Relaxed surfaces of Co21Al17Te2Pd (I4mm)

Miller indices refer to the conventional cell with roughly a = 4.0 Å, c = 63.4 Å. A slab's termination, or an adsorbate's site, needn't be the most stable one. Unless it was free, the lattice is the bulk crystal's, which may come from another functional.

A (001) slab (17 Al, 21 Co, 1 Pd and 2 Te atoms, net moment 9 μB), relaxed in r2SCAN with the first 35 atoms held:
41
Lattice="3.9921 0 0 0 3.9919 0 0 0 43.2708" pbc="T T F"
Te 0 0 5.884
Co 1.996 0 7.45
Co 0 1.996 7.449
Al 1.996 1.996 8.836
Al 0 0 8.908
Co 1.996 0 10.309
Co 0 1.996 10.316
Al 0 0 11.732
Al 1.996 1.996 11.724
Co 1.996 0 13.144
Co 0 1.996 13.146
Al 0 0 14.559
Al 1.996 1.996 14.556
Co 1.996 0 15.98
Co 0 1.996 15.976
Al 0 0 17.422
Al 1.996 1.996 17.41
Co 1.996 0 18.875
Co 0 1.996 18.869
Co 0 0 20.272
Al 1.996 1.996 20.271
Co 1.996 0 21.669
Co 0 1.996 21.667
Al 0 0 23.12
Al 1.996 1.996 23.131
Co 1.996 0 24.564
Co 0 1.996 24.563
Al 0 0 25.982
Al 1.996 1.996 25.984
Co 1.996 0 27.395
Co 0 1.996 27.393
Al 0 0 28.799
Al 1.996 1.996 28.805
Co 1.996 0 30.214
Co 0 1.996 30.213
Al 0 0 31.616
Al 1.996 1.996 31.644
Co 1.996 0 33.047
Co 0 1.996 33.047
Pd 1.996 1.996 34.746
Te 0 0 34.811

A (001) slab with F added as an adsorbate (34 Al, 42 Co, 1 F, 2 Pd and 4 Te atoms, net moment 18.2 μB), relaxed in r2SCAN with the first 70 atoms held:
83
Lattice="3.9921 3.9919 0 -3.9921 3.9919 0 0 0 43.2708" pbc="T T F"
Te 0 0 5.884
Te 0 3.992 5.884
Co 0 1.996 7.449
Co -1.996 3.992 7.45
Co 1.996 3.992 7.45
Co 0 5.988 7.449
Al -1.996 1.996 8.836
Al 1.996 1.996 8.836
Al 0 0 8.908
Al 0 3.992 8.908
Co 0 1.996 10.316
Co -1.996 3.992 10.309
Co 1.996 3.992 10.309
Co 0 5.988 10.316
Al 0 0 11.732
Al -1.996 1.996 11.724
Al 1.996 1.996 11.724
Al 0 3.992 11.732
Co 0 1.996 13.146
Co -1.996 3.992 13.144
Co 1.996 3.992 13.144
Co 0 5.988 13.146
Al 0 0 14.559
Al -1.996 1.996 14.556
Al 1.996 1.996 14.556
Al 0 3.992 14.559
Co 0 1.996 15.976
Co -1.996 3.992 15.98
Co 1.996 3.992 15.98
Co 0 5.988 15.976
Al 0 0 17.422
Al -1.996 1.996 17.41
Al 1.996 1.996 17.41
Al 0 3.992 17.422
Co 0 1.996 18.869
Co -1.996 3.992 18.875
Co 1.996 3.992 18.875
Co 0 5.988 18.869
Co 0 0 20.272
Al -1.996 1.996 20.271
Al 1.996 1.996 20.271
Co 0 3.992 20.272
Co 0 1.996 21.667
Co -1.996 3.992 21.669
Co 1.996 3.992 21.669
Co 0 5.988 21.667
Al 0 0 23.12
Al -1.996 1.996 23.131
Al 1.996 1.996 23.131
Al 0 3.992 23.12
Co 0 1.996 24.563
Co -1.996 3.992 24.564
Co 1.996 3.992 24.564
Co 0 5.988 24.563
Al 0 0 25.982
Al -1.996 1.996 25.984
Al 1.996 1.996 25.984
Al 0 3.992 25.982
Co 0 1.996 27.393
Co -1.996 3.992 27.395
Co 1.996 3.992 27.395
Co 0 5.988 27.393
Al 0 0 28.799
Al -1.996 1.996 28.805
Al 1.996 1.996 28.805
Al 0 3.992 28.799
Co 0 1.996 30.213
Co -1.996 3.992 30.214
Co 1.996 3.992 30.214
Co 0 5.988 30.213
Al 0.003 0.004 31.628
Al 1.995 1.996 31.636
Al 0.014 4.005 31.617
Al 1.984 5.976 31.68
Co 0.02 2.025 33.034
Co -1.968 4.013 33.037
Co 2.02 3.931 33.087
Co -0.061 6.012 33.087
Pd 1.981 5.974 34.719
Te 0.025 0.027 34.775
Te -0.008 3.985 34.798
Pd 1.901 1.904 34.854
F 2.888 2.897 36.493

A (001) slab with F added as an adsorbate (34 Al, 42 Co, 1 F, 2 Pd and 4 Te atoms, net moment 18.4 μB), relaxed in r2SCAN with the first 70 atoms held:
83
Lattice="3.9921 3.9919 0 -3.9921 3.9919 0 0 0 43.2708" pbc="T T F"
Te 0 0 5.884
Te 0 3.992 5.884
Co 0 1.996 7.449
Co -1.996 3.992 7.45
Co 1.996 3.992 7.45
Co 0 5.988 7.449
Al -1.996 1.996 8.836
Al 1.996 1.996 8.836
Al 0 0 8.908
Al 0 3.992 8.908
Co 0 1.996 10.316
Co -1.996 3.992 10.309
Co 1.996 3.992 10.309
Co 0 5.988 10.316
Al 0 0 11.732
Al -1.996 1.996 11.724
Al 1.996 1.996 11.724
Al 0 3.992 11.732
Co 0 1.996 13.146
Co -1.996 3.992 13.144
Co 1.996 3.992 13.144
Co 0 5.988 13.146
Al 0 0 14.559
Al -1.996 1.996 14.556
Al 1.996 1.996 14.556
Al 0 3.992 14.559
Co 0 1.996 15.976
Co -1.996 3.992 15.98
Co 1.996 3.992 15.98
Co 0 5.988 15.976
Al 0 0 17.422
Al -1.996 1.996 17.41
Al 1.996 1.996 17.41
Al 0 3.992 17.422
Co 0 1.996 18.869
Co -1.996 3.992 18.875
Co 1.996 3.992 18.875
Co 0 5.988 18.869
Co 0 0 20.272
Al -1.996 1.996 20.271
Al 1.996 1.996 20.271
Co 0 3.992 20.272
Co 0 1.996 21.667
Co -1.996 3.992 21.669
Co 1.996 3.992 21.669
Co 0 5.988 21.667
Al 0 0 23.12
Al -1.996 1.996 23.131
Al 1.996 1.996 23.131
Al 0 3.992 23.12
Co 0 1.996 24.563
Co -1.996 3.992 24.564
Co 1.996 3.992 24.564
Co 0 5.988 24.563
Al 0 0 25.982
Al -1.996 1.996 25.984
Al 1.996 1.996 25.984
Al 0 3.992 25.982
Co 0 1.996 27.393
Co -1.996 3.992 27.395
Co 1.996 3.992 27.395
Co 0 5.988 27.393
Al 0 0 28.799
Al -1.996 1.996 28.805
Al 1.996 1.996 28.805
Al 0 3.992 28.799
Co 0 1.996 30.213
Co -1.996 3.992 30.214
Co 1.996 3.992 30.214
Co 0 5.988 30.213
Al -3.986 3.997 31.621
Al 0.006 3.987 31.621
Al 1.99 5.988 31.635
Al 1.991 1.996 31.675
Co -0.072 1.996 33.078
Co -1.976 3.959 33.054
Co 2.016 4.024 33.054
Co 0.033 5.988 33.052
Pd 1.975 1.996 34.725
Te 0.027 4.026 34.78
Te 0.027 7.95 34.78
Pd 1.932 5.988 34.862
F -0.869 1.996 36.581

A (001) slab with F added as an adsorbate (34 Al, 42 Co, 1 F, 2 Pd and 4 Te atoms, net moment 18.2 μB), relaxed in r2SCAN with the first 72 atoms held:
83
Lattice="3.9921 3.9919 0 -3.9921 3.9919 0 0 0 43.2708" pbc="T T F"
Te 0 0 5.955
Pd -1.996 1.996 6.018
Pd 1.996 1.996 6.018
Te 0 3.992 5.955
Co 0 1.996 7.716
Co -1.996 3.992 7.716
Co 1.996 3.992 7.716
Co 0 5.988 7.716
Al -1.996 1.996 9.109
Al 1.996 1.996 9.109
Al 0 0 9.153
Al 0 3.992 9.153
Co 0 1.996 10.558
Co -1.996 3.992 10.556
Co 1.996 3.992 10.556
Co 0 5.988 10.558
Al 0 0 11.972
Al -1.996 1.996 11.966
Al 1.996 1.996 11.966
Al 0 3.992 11.972
Co 0 1.996 13.378
Co -1.996 3.992 13.376
Co 1.996 3.992 13.376
Co 0 5.988 13.378
Al 0 0 14.789
Al -1.996 1.996 14.787
Al 1.996 1.996 14.787
Al 0 3.992 14.789
Co 0 1.996 16.208
Co -1.996 3.992 16.207
Co 1.996 3.992 16.207
Co 0 5.988 16.208
Al -1.996 1.996 17.64
Al 1.996 1.996 17.64
Al 0 0 17.651
Al 0 3.992 17.651
Co 0 1.996 19.103
Co -1.996 3.992 19.102
Co 1.996 3.992 19.102
Co 0 5.988 19.103
Co 0 0 20.499
Al -1.996 1.996 20.5
Al 1.996 1.996 20.5
Co 0 3.992 20.499
Co 0 1.996 21.902
Co -1.996 3.992 21.896
Co 1.996 3.992 21.896
Co 0 5.988 21.902
Al 0 0 23.349
Al 0 3.992 23.349
Al -1.996 1.996 23.361
Al 1.996 1.996 23.361
Co 0 1.996 24.794
Co -1.996 3.992 24.79
Co 1.996 3.992 24.79
Co 0 5.988 24.794
Al 0 0 26.212
Al -1.996 1.996 26.214
Al 1.996 1.996 26.214
Al 0 3.992 26.212
Co 0 1.996 27.625
Co -1.996 3.992 27.627
Co 1.996 3.992 27.627
Co 0 5.988 27.625
Al 0 0 29.039
Al -1.996 1.996 29.047
Al 1.996 1.996 29.047
Al 0 3.992 29.039
Co 0 1.996 30.455
Co -1.996 3.992 30.462
Co 1.996 3.992 30.462
Co 0 5.988 30.455
Al 0 -0.001 31.857
Al -1.997 1.996 31.933
Al 1.997 1.996 31.933
Al 0 3.993 31.872
Co 0 2.004 33.35
Co -1.987 3.992 33.35
Co 1.987 3.992 33.35
Co 0 5.979 33.355
Te 0 0.003 34.828
Te 0 3.988 34.922
F 0 0.034 36.806
